Relaxed surfaces of HoNi2B2Co (Cmmm)

Miller indices refer to the conventional cell with roughly a = 5.0 Å, b = 8.6 Å, c = 2.9 Å. A slab's termination, or an adsorbate's site, needn't be the most stable one. Unless it was free, the lattice is the bulk crystal's, which may come from another functional.

A (111) slab (20 B, 10 Co, 10 Ho and 20 Ni atoms), relaxed in LDA with the first 18 atoms held:
60
Lattice="5.7016 0 0 -1.6322 8.8167 0 0 0 27.6633" pbc="T T F"
B 0 2.724 12.2
B 2.035 7.132 12.2
Ni 1.833 1.827 12.599
Ni 3.868 6.236 12.599
B 3.667 0.931 12.999
B 0 5.339 12.999
Ni -0.201 1.451 13.832
Co 0.816 3.655 13.832
Ho 3.667 3.655 13.832
Ni 1.833 5.859 13.832
Ho 0 8.063 13.832
Co 2.851 8.063 13.832
B 1.632 1.971 14.664
B 3.667 6.379 14.664
Ni 3.466 1.074 15.064
Ni -0.201 5.482 15.064
B 5.299 0.178 15.464
B 1.632 4.586 15.464
Ni 4.558 3.176 8.004
B 0.515 2.236 8.198
B 2.741 6.699 8.272
Ho 3.995 0.625 8.607
Ho 0.435 5.261 8.627
Ni 2.266 2.929 8.957
Co 3.335 5.108 9.044
Co 1.274 0.716 9.126
Ni -1.335 7.352 9.079
B 0.475 7.838 9.681
B 4.055 3.418 9.803
Ni 0.184 2.613 10.143
Ni 2.224 6.991 10.149
B 2.081 1.706 10.565
B 4.098 6.058 10.579
Co 2.853 0.005 11.326
Ho 5.665 0.023 11.343
Ho 1.997 4.421 11.334
Ni 0.199 6.603 11.343
Ni 3.886 2.187 11.389
Co -0.807 4.408 11.367
Ni 1.433 0.707 16.321
Ho -0.364 2.889 16.329
Co 2.439 2.902 16.296
Ni 3.447 5.123 16.274
Co -1.221 7.304 16.338
Ho 1.669 7.287 16.32
B 3.236 1.251 17.085
B -0.448 5.603 17.099
Ni 5.11 0.319 17.515
Ni 1.448 4.697 17.52
B 3.279 3.892 17.86
B -0.475 8.289 17.982
Co 0.358 6.594 18.538
Co 3.999 2.202 18.62
Ni 1.335 8.775 18.585
Ni -0.634 4.381 18.707
Ho 1.197 2.049 19.037
Ho 3.339 6.685 19.056
B 4.593 0.611 19.392
B 1.117 5.074 19.466
Ni 2.776 4.134 19.659

A (111) slab (10 B, 5 Co, 5 Ho and 10 Ni atoms), relaxed in LDA with the first 12 atoms held:
30
Lattice="4.8552 0 0 -2.3893 5.1768 0 0 0 27.2636" pbc="T T F"
Ho 0 0 11.367
Co -1.195 2.588 11.367
Ni 1.233 2.588 11.367
B -0.007 4.035 12.2
Ni 2.428 0.899 12.599
B 2.473 2.939 12.999
Ho 0 1.798 13.832
Co -1.195 4.386 13.832
Ni 1.233 4.386 13.832
B 2.382 0.656 14.664
Ni 2.428 2.697 15.064
B 2.473 4.737 15.464
Ni 0.055 2.782 7.96
B 0.14 4.702 8.183
Ho 2.489 3.415 8.668
Ni 1.235 0.848 8.99
Co 3.651 0.851 9.046
B 0.012 2.261 9.779
Ni 0.025 4.271 10.167
B 2.466 1.18 10.556
Co 1.2 1.005 16.324
Ni 3.619 1.004 16.319
Ho 0 3.643 16.301
B 2.387 2.429 17.06
Ni 2.435 4.533 17.53
B -0.014 1.258 18.011
Co 1.162 2.727 18.532
Ni -1.206 2.729 18.586
Ho 2.364 0.264 18.983
B 2.343 3.91 19.363

A (021) slab (20 B, 10 Co, 10 Ho and 20 Ni atoms), relaxed in LDA with the first 18 atoms held:
60
Lattice="5.7341 0 0 -1.6878 8.7426 0 0 0 27.6972" pbc="T T F"
B 1.629 1.9 12.179
B 3.652 6.271 12.179
Co 3.446 1.059 12.613
Co -0.265 5.43 12.613
B 5.263 0.218 13.047
B 1.552 4.589 13.047
Ni 1.391 0.683 13.849
Ho -0.465 2.869 13.849
Ni 2.402 2.869 13.849
Ni 3.414 5.055 13.849
Ni -1.309 7.24 13.849
Ho 1.558 7.24 13.849
B 3.252 1.149 14.65
B -0.459 5.52 14.65
Co 5.069 0.308 15.084
Co 1.358 4.679 15.084
B 3.175 3.838 15.518
B -0.536 8.21 15.518
Co 0.508 2.421 8.048
B 2.182 1.599 8.228
B 4.307 6.018 8.34
Ho 2.061 4.443 8.6
Ho 4.023 8.679 8.613
Ni -0.789 4.328 8.949
Ni 3.94 2.152 8.983
Ni 0.276 6.54 9.1
Ni 1.265 8.693 9.101
B 2.14 6.977 9.625
B 0.008 2.667 9.814
Co 1.808 1.828 10.153
Co 3.865 6.163 10.201
B 3.67 0.994 10.613
B -0.03 5.264 10.599
Ho 3.609 3.632 11.335
Ni 1.783 5.801 11.326
Ni 2.796 8.002 11.318
Ni -0.227 1.423 11.391
Ni 0.807 3.615 11.42
Ho -0.102 8.016 11.358
Ni 3.998 2.123 16.277
Ni -0.703 4.315 16.306
Ho 3.218 6.464 16.339
Ho 1.195 2.106 16.362
Ni 0.32 6.479 16.379
Ni 1.333 8.679 16.371
B 4.835 0.474 17.098
B 1.134 4.744 17.084
Co 2.996 3.91 17.545
Co -0.749 8.318 17.497
B 4.796 3.071 17.884
B 0.977 7.504 18.072
Ni 1.851 5.787 18.596
Ni 2.84 7.941 18.597
Ni -0.141 1.41 18.748
Ni 0.864 3.586 18.714
Ho 2.743 1.295 19.097
Ho -0.907 5.802 19.084
B -1.19 8.463 19.357
B 2.622 4.139 19.47
Co 4.296 3.317 19.649

A (221) slab (24 B, 12 Co, 12 Ho and 24 Ni atoms), relaxed in LDA with the first 26 atoms held:
72
Lattice="7.7735 0 0 2.9847 9.2404 0 0 0 25.6891" pbc="T T F"
Ho 6.281 3.073 11.12
Ho 7.773 7.694 11.12
B 2.394 4.321 11.679
B 3.887 8.941 11.679
Ni 2.845 0.377 11.982
Ni 6.732 0.377 11.982
Co 3.592 2.687 11.982
Ni 4.338 4.997 11.982
Ni 8.224 4.997 11.982
Co 5.084 7.307 11.982
B 4.789 1.052 12.285
B 6.281 5.673 12.285
Ho 0.902 2.3 12.845
Ho 2.394 6.92 12.845
B 4.789 3.548 13.404
B 6.281 8.168 13.404
Co 5.986 1.913 13.707
Ni 2.845 4.223 13.707
Ni 6.732 4.223 13.707
Co 7.478 6.533 13.707
Ni 4.338 8.844 13.707
Ni 8.224 8.844 13.707
B 7.183 0.279 14.01
B 8.676 4.899 14.01
Ho 3.296 1.527 14.569
Ho 4.789 6.147 14.569
Ho 7.501 0.096 7.699
B 4.033 1.105 8.292
B 5.525 5.714 8.324
Ni 3.703 6.541 8.644
Ni 2.142 1.73 8.654
Ni 5.931 1.919 8.665
Co 6.765 4.196 8.73
Ni 7.554 6.459 8.704
Co 8.239 8.821 8.705
B 7.885 2.529 8.792
B 9.41 7.174 8.773
Ho 3.784 3.853 9.111
Ho 5.453 8.392 9.217
B 6.299 0.489 10.039
B 7.801 5.075 10.049
Ni 0.473 1.115 10.246
Co 1.187 3.447 10.203
Ni 1.941 5.759 10.194
Co 2.708 8.095 10.225
Ni 4.283 1.186 10.262
Ni 5.797 5.783 10.275
B 2.387 1.843 10.604
B 3.876 6.434 10.596
B 7.194 2.786 15.093
B 8.682 7.377 15.085
Ni 5.273 3.437 15.415
Ni 6.787 8.035 15.427
Ni 2.824 8.105 15.443
Co 0.589 1.125 15.465
Ni 1.355 3.461 15.495
Co 2.109 5.773 15.486
B 3.269 4.146 15.64
B 4.771 8.731 15.65
Ho 5.617 0.828 16.472
Ho 7.286 5.367 16.578
B 1.66 2.046 16.916
B 3.185 6.691 16.897
Co 2.831 0.399 16.984
Ni 7.367 2.679 17.045
Ni 3.516 2.761 16.985
Co 4.305 5.024 16.959
Ni 5.139 7.301 17.024
Ni 8.927 7.49 17.035
B 5.545 3.506 17.365
B 7.037 8.115 17.397
Ho 3.568 9.125 17.99

A (201) slab (24 B, 12 Co, 12 Ho and 24 Ni atoms), relaxed in LDA with the first 26 atoms held:
72
Lattice="7.7735 0 0 0 8.4316 0 0 0 26.6818" pbc="T T F"
Co 2.69 0 11.451
Co 6.576 4.216 11.451
Ho 5.379 0 12.396
B 1.492 1.367 12.396
Ni 3.436 2.108 12.396
Ni 7.322 2.108 12.396
B 5.379 2.848 12.396
Ho 1.492 4.216 12.396
B 5.379 5.583 12.396
Ni 3.436 6.324 12.396
Ni 7.322 6.324 12.396
B 1.492 7.064 12.396
Co 0.295 0 13.341
Co 4.182 4.216 13.341
Ho 2.985 0 14.286
B 6.871 1.367 14.286
Ni 1.041 2.108 14.286
Ni 4.928 2.108 14.286
B 2.985 2.848 14.286
Ho 6.871 4.216 14.286
B 2.985 5.583 14.286
Ni 1.041 6.324 14.286
Ni 4.928 6.324 14.286
B 6.871 7.064 14.286
Co 5.674 0 15.231
Co 1.788 4.216 15.231
Co 7.125 0 7.98
Ho 2.501 0 8.43
Ho 6.495 4.216 8.488
B 6.122 1.472 8.622
B 6.122 6.96 8.622
Ni 0.349 2.079 8.718
B 2.26 2.883 8.665
B 2.26 5.548 8.665
Ni 0.349 6.353 8.718
Ni 4.113 2.139 8.776
Ni 4.113 6.292 8.776
Co 5.082 0 9.517
Co 1.129 4.216 9.599
Ho 3.888 4.216 10.426
Ho 0.006 0 10.467
B 3.872 1.312 10.527
Ni 1.958 2.081 10.504
Ni 5.806 2.145 10.504
B 7.738 2.821 10.534
B 7.738 5.611 10.534
Ni 5.806 6.287 10.504
Ni 1.958 6.35 10.504
B 3.872 7.119 10.527
B 4.513 1.395 16.147
B 4.513 7.037 16.147
Ni 2.519 2.134 16.178
Ni 6.445 2.071 16.178
B 0.605 2.903 16.155
Ho 4.471 4.216 16.215
B 0.605 5.528 16.155
Ni 2.519 6.297 16.178
Ni 6.445 6.361 16.178
Ho 0.589 0 16.256
Co 3.348 0 17.083
Co 7.168 4.216 17.165
Ni 0.364 2.076 17.906
Ni 0.364 6.355 17.906
B 2.217 1.332 18.017
Ni 4.128 2.137 17.963
Ni 4.128 6.295 17.963
B 2.217 7.099 18.017
B 6.129 2.744 18.06
B 6.129 5.687 18.06
Ho 5.755 0 18.194
Ho 1.976 4.216 18.252
Co 5.126 4.216 18.702
